Relaxed structures: P4/mmm Ba2Nb5O9(001) on P42/mnm SnO2(110)

5 cells of Ba2Nb5O9(001) on 4 of SnO2(110), with [2-10] along [1-12]; the film is strained by +2.0% and −2.7% in the plane and +0.4% along its normal. The learned potential PET-MAD placed the film on the substrate, for up to three pairs of terminations. DFT then relaxed up to 6 Å on each side of the interface, with the rest of the substrate held and the rest of the film rigid, and the same atoms of each slab alone.

The interface (10 Ba, 25 Nb, 141 O and 48 Sn atoms), relaxed in r2SCAN+rVV10:
224
Lattice="6.4097 6.7203 0 -6.4097 6.7203 0 0 0 46.08" pbc="T T F"
O -0.001 0 7.044
O -3.206 6.721 7.044
O -0.001 6.721 7.044
O 3.204 6.721 7.044
O -1.602 2.111 8.217
O 1.602 2.111 8.217
O -1.603 4.6 8.215
O 1.602 4.6 8.215
Sn -4.808 6.716 8.21
Sn -1.603 6.716 8.21
Sn 1.602 6.716 8.21
Sn 4.807 6.716 8.21
O -1.602 8.831 8.217
O 1.602 8.831 8.217
O -1.603 11.32 8.215
O 1.602 11.32 8.215
Sn -0.001 3.356 8.48
Sn -3.206 10.076 8.48
Sn -0.001 10.076 8.48
Sn 3.204 10.076 8.48
O -3.203 6.716 9.657
O 0.001 6.716 9.657
O 3.206 6.716 9.657
O 0.001 13.437 9.657
O -0.001 3.359 10.473
O 3.204 3.359 10.473
O 0 10.08 10.473
O 3.204 10.08 10.473
Sn -3.205 6.718 11.704
Sn 0 6.718 11.704
Sn 3.205 6.718 11.704
Sn 0 13.438 11.704
Sn -1.603 3.358 11.793
Sn 1.602 3.358 11.793
O -4.807 5.403 11.752
O -1.602 5.403 11.752
O 1.602 5.403 11.752
O 4.807 5.403 11.752
O -4.807 8.033 11.75
O -1.602 8.033 11.75
O 1.602 8.033 11.75
O 4.807 8.033 11.75
Sn -1.603 10.078 11.793
Sn 1.602 10.078 11.793
O -3.205 3.36 13.05
O 0 3.36 13.05
O 3.205 3.36 13.05
O 0 10.08 13.05
O 0 0 13.798
O -3.205 6.72 13.798
O 0 6.72 13.798
O 3.205 6.72 13.798
O -1.602 2.054 15.104
O 1.602 2.054 15.104
Sn -3.205 3.36 15.104
Sn 0 3.36 15.104
Sn 3.205 3.36 15.104
O -1.602 4.666 15.104
O 1.602 4.666 15.104
Sn -4.807 6.72 15.104
Sn -1.602 6.72 15.104
Sn 1.602 6.72 15.104
Sn 4.807 6.72 15.104
O -1.602 8.774 15.104
O 1.602 8.774 15.104
Sn 0 10.08 15.104
O -1.602 11.386 15.104
O 1.602 11.386 15.104
O 0 0 16.41
O -3.205 6.72 16.41
O 0 6.72 16.41
O 3.205 6.72 16.41
O -3.205 3.36 17.158
O 0 3.36 17.158
O 3.205 3.36 17.158
O 0 10.08 17.158
Sn 0 0 18.464
Sn -1.602 3.36 18.464
Sn 1.602 3.36 18.464
O -4.807 5.414 18.464
O -1.602 5.414 18.464
O 1.602 5.414 18.464
O 4.807 5.414 18.464
Sn -3.205 6.72 18.464
Sn 0 6.72 18.464
Sn 3.205 6.72 18.464
O -4.807 8.026 18.464
O -1.602 8.026 18.464
O 1.602 8.026 18.464
O 4.807 8.026 18.464
Sn -1.602 10.08 18.464
Sn 1.602 10.08 18.464
O -3.205 3.36 19.77
O 0 3.36 19.77
O 3.205 3.36 19.77
O 0 10.08 19.77
O 0 0 20.518
O -3.205 6.72 20.518
O 0 6.72 20.518
O 3.205 6.72 20.518
O 1.601 2.049 21.847
O -1.603 2.051 21.84
Sn -3.2 3.361 21.849
Sn 3.201 3.359 21.84
O -1.599 4.669 21.842
O 1.603 4.669 21.836
Sn -4.792 6.719 21.804
Sn -1.615 6.72 21.808
Sn 1.609 6.718 21.768
Sn 4.799 6.722 21.763
O -1.604 8.768 21.839
O 1.607 8.767 21.845
Sn 0.001 10.08 21.816
O -1.606 11.393 21.838
O 1.604 11.39 21.837
Sn 0 3.36 21.861
O 0.037 6.689 23.085
O 3.204 6.723 23.139
O 6.372 6.75 23.072
O -3.203 6.713 23.171
O -3.17 3.324 23.918
O 3.176 3.402 23.904
O 0.004 10.08 23.864
O -0.006 3.37 23.953
Sn 6.381 6.704 25.04
Sn 0.029 6.751 25.061
O -4.906 5.424 25.205
Sn -3.208 6.723 25.235
Sn 3.207 6.713 25.151
O -1.516 8.021 25.183
Sn -1.585 10.054 25.199
Sn 1.583 10.113 25.212
Sn 1.605 3.33 25.315
Sn -1.597 3.396 25.344
O 4.809 5.429 25.402
O -4.929 8.005 25.379
O 1.617 8.01 25.436
O -1.464 5.447 25.464
O 1.591 5.452 25.564
O 4.813 7.991 25.577
O -3.15 10.071 26.521
O 3.144 10.132 26.532
O 0.021 3.334 26.646
O -0.005 10.056 26.551
Ba -0.597 1.446 28.508
Ba 0.74 5.1 28.534
Ba 1.881 9.3 28.588
Ba -1.76 10.642 28.602
Ba -3.126 6.543 28.763
O 3.284 6.577 28.798
O 1.895 2.353 28.905
O -1.759 3.986 28.911
O -0.551 7.722 28.852
O 0.757 12.066 28.866
Nb 2.013 2.55 30.747
O 2.632 4.535 30.711
Nb 3.288 6.593 30.688
Nb -0.549 7.895 30.726
O 3.932 8.59 30.735
O 0.073 9.913 30.713
Nb 0.711 11.998 30.737
O 0.084 3.21 30.832
Nb -1.849 3.891 30.766
O -3.77 4.562 30.795
O 5.202 5.901 30.795
O 1.376 7.249 30.804
O -2.472 8.579 30.764
O -1.212 5.894 30.865
O -5.039 7.215 30.881
O 3.289 6.557 32.744
Ba -0.566 1.191 32.79
O 2.025 2.537 32.784
O -1.853 3.859 32.795
Ba 0.734 5.23 32.787
Ba -3.122 6.571 32.815
O -0.553 7.924 32.769
Ba 1.993 9.255 32.787
Ba -1.835 10.604 32.786
O 0.707 11.905 32.78
O 0.081 3.2 34.773
O -3.765 4.544 34.773
O 2.646 4.543 34.784
O -1.2 5.887 34.784
O 5.209 5.888 34.773
O -5.045 7.231 34.784
O 1.363 7.232 34.773
O -2.483 8.576 34.773
O 3.928 8.575 34.784
O 0.082 9.919 34.784
Nb 2.006 2.529 34.882
Nb -1.84 3.873 34.882
Nb 3.288 6.561 34.882
Nb -0.558 7.905 34.882
Nb 0.724 11.938 34.882
O -0.558 1.18 36.84
O 0.724 5.212 36.84
O -3.122 6.556 36.84
O 2.006 9.245 36.84
O -1.84 10.589 36.84
Nb 0.084 3.197 36.942
Nb -3.762 4.541 36.942
Nb 5.212 5.885 36.942
Nb 1.366 7.229 36.942
Nb -2.48 8.573 36.942
Nb 2.644 4.533 36.959
Nb -1.202 5.877 36.959
Nb -5.048 7.221 36.959
Nb 3.926 8.565 36.959
Nb 0.08 9.909 36.959
Nb 2.01 2.535 38.894
Nb -1.836 3.879 38.894
Nb 3.291 6.567 38.894
Nb -0.554 7.911 38.894
Nb 0.728 11.943 38.894
O 0.082 3.196 39.022
O -3.764 4.54 39.022
O 2.645 4.541 38.999
O -1.201 5.885 38.999
O 5.209 5.884 39.022
O -5.046 7.229 38.999
O 1.363 7.228 39.022
O -2.482 8.572 39.022
O 3.927 8.573 38.999
O 0.081 9.917 38.999

The strained slab of P4/mmm Ba2Nb5O9(001) alone (10 Ba, 25 Nb and 45 O atoms), relaxed in r2SCAN+rVV10:
80
Lattice="6.4097 6.7203 0 -6.4097 6.7203 0 0 0 24" pbc="T T F"
O 2.019 2.537 6.909
O -1.827 3.881 6.909
O 3.301 6.569 6.909
O -0.545 7.913 6.909
O 0.737 11.945 6.909
Ba -0.546 1.196 6.958
Ba 0.736 5.228 6.958
Ba -3.11 6.572 6.958
Ba 2.018 9.26 6.958
Ba -1.828 10.604 6.958
O 2.66 4.554 8.844
O -1.186 5.898 8.844
O -5.032 7.242 8.844
O 3.941 8.586 8.844
O 0.096 9.931 8.844
Nb 2.019 2.539 8.865
O 0.096 3.211 8.853
Nb -1.827 3.883 8.865
O -3.75 4.554 8.853
O 5.224 5.899 8.853
Nb 3.301 6.571 8.865
O 1.378 7.243 8.853
Nb -0.545 7.915 8.865
O -2.468 8.587 8.853
Nb 0.737 11.947 8.865
O 2.019 2.539 10.848
O -1.827 3.883 10.848
O 3.301 6.571 10.848
O -0.545 7.915 10.848
O 0.737 11.947 10.848
Ba -0.545 1.193 11.008
Ba 0.737 5.225 11.008
Ba -3.109 6.569 11.008
Ba 2.019 9.258 11.008
Ba -1.827 10.602 11.008
O 0.095 3.209 12.877
O -3.751 4.553 12.877
O 2.66 4.552 12.888
O -1.186 5.896 12.888
O 5.222 5.897 12.877
O -5.032 7.24 12.888
O 1.377 7.241 12.877
O -2.469 8.585 12.877
O 3.942 8.584 12.888
O 0.096 9.928 12.888
Nb 2.02 2.538 12.986
Nb -1.826 3.882 12.986
Nb 3.302 6.57 12.986
Nb -0.544 7.914 12.986
Nb 0.738 11.946 12.986
O -0.545 1.189 14.944
O 0.737 5.221 14.944
O -3.108 6.565 14.944
O 2.019 9.253 14.944
O -1.827 10.597 14.944
Nb 0.098 3.206 15.046
Nb -3.748 4.55 15.046
Nb 5.226 5.894 15.046
Nb 1.38 7.238 15.046
Nb -2.466 8.582 15.046
Nb 2.658 4.541 15.063
Nb -1.188 5.886 15.063
Nb -5.034 7.229 15.063
Nb 3.939 8.574 15.063
Nb 0.094 9.918 15.063
Nb 2.023 2.543 16.999
Nb -1.823 3.888 16.999
Nb 3.305 6.576 16.999
Nb -0.541 7.92 16.999
Nb 0.741 11.952 16.999
O 0.095 3.204 17.126
O -3.751 4.548 17.126
O 2.659 4.55 17.103
O -1.187 5.894 17.103
O 5.223 5.893 17.126
O -5.033 7.238 17.103
O 1.377 7.237 17.126
O -2.469 8.581 17.126
O 3.941 8.582 17.103
O 0.095 9.926 17.103

The strained slab of P4/mmm Ba2Nb5O9(001) alone (10 Ba, 25 Nb and 45 O atoms), relaxed in r2SCAN+rVV10:
80
Lattice="6.4097 6.7203 0 -6.4097 6.7203 0 0 0 24" pbc="T T F"
O -0.641 1.359 6.932
O 1.924 2.702 6.916
O -1.922 4.046 6.916
O 0.641 5.391 6.932
O -3.204 6.734 6.932
O 3.205 6.734 6.916
O -0.64 8.079 6.916
O 1.923 9.423 6.932
O -1.923 10.767 6.932
O 0.642 12.111 6.916
Nb 0.001 3.375 7.02
Nb -3.845 4.718 7.021
Nb 5.128 6.063 7.02
Nb 1.282 7.407 7.02
Nb -2.563 8.751 7.021
Nb -0.643 1.352 8.971
Nb 1.925 2.701 8.977
Nb -1.92 4.044 8.978
Nb 0.64 5.385 8.971
Nb -3.206 6.731 8.971
Nb 3.208 6.732 8.978
Nb -0.641 8.077 8.978
Nb 1.922 9.418 8.971
Nb -1.924 10.761 8.971
Nb 0.641 12.11 8.978
O 2.564 4.717 9.065
O -1.282 6.061 9.066
O -5.128 7.406 9.065
O 3.846 8.749 9.065
O 0 10.094 9.065
Nb 0 3.375 11.022
Nb -3.846 4.719 11.022
Nb 5.128 6.063 11.022
Nb 1.282 7.407 11.022
Nb -2.564 8.751 11.022
O -0.64 1.359 11.128
O 1.923 2.702 11.123
O -1.923 4.046 11.124
O 0.642 5.391 11.128
O -3.204 6.734 11.128
O 3.205 6.735 11.123
O -0.641 8.079 11.124
O 1.923 9.422 11.128
O -1.922 10.767 11.128
O 0.641 12.111 11.123
Ba 2.565 4.721 13.015
Ba -1.281 6.065 13.015
Ba -5.127 7.409 13.015
Ba 3.846 8.753 13.015
Ba 0.001 10.097 13.015
O -0.001 3.371 13.159
O -3.846 4.715 13.159
O 5.127 6.059 13.159
O 1.281 7.404 13.159
O -2.564 8.748 13.159
O 1.923 2.702 15.149
Nb 0 3.376 15.138
O -1.923 4.046 15.149
Nb -3.846 4.72 15.138
Nb 5.128 6.064 15.138
O 3.205 6.734 15.149
Nb 1.282 7.408 15.138
O -0.641 8.078 15.149
Nb -2.564 8.752 15.138
O 0.641 12.11 15.149
O -0.64 1.357 15.158
O 0.642 5.389 15.158
O -3.204 6.733 15.158
O 1.924 9.421 15.158
O -1.922 10.765 15.158
Ba 2.567 4.721 17.002
Ba -1.279 6.065 17.002
Ba -5.125 7.409 17.002
Ba 3.849 8.753 17.002
Ba 0.003 10.097 17.002
O -0.002 3.366 17.121
O -3.848 4.71 17.121
O 5.126 6.054 17.121
O 1.28 7.398 17.121
O -2.566 8.742 17.121
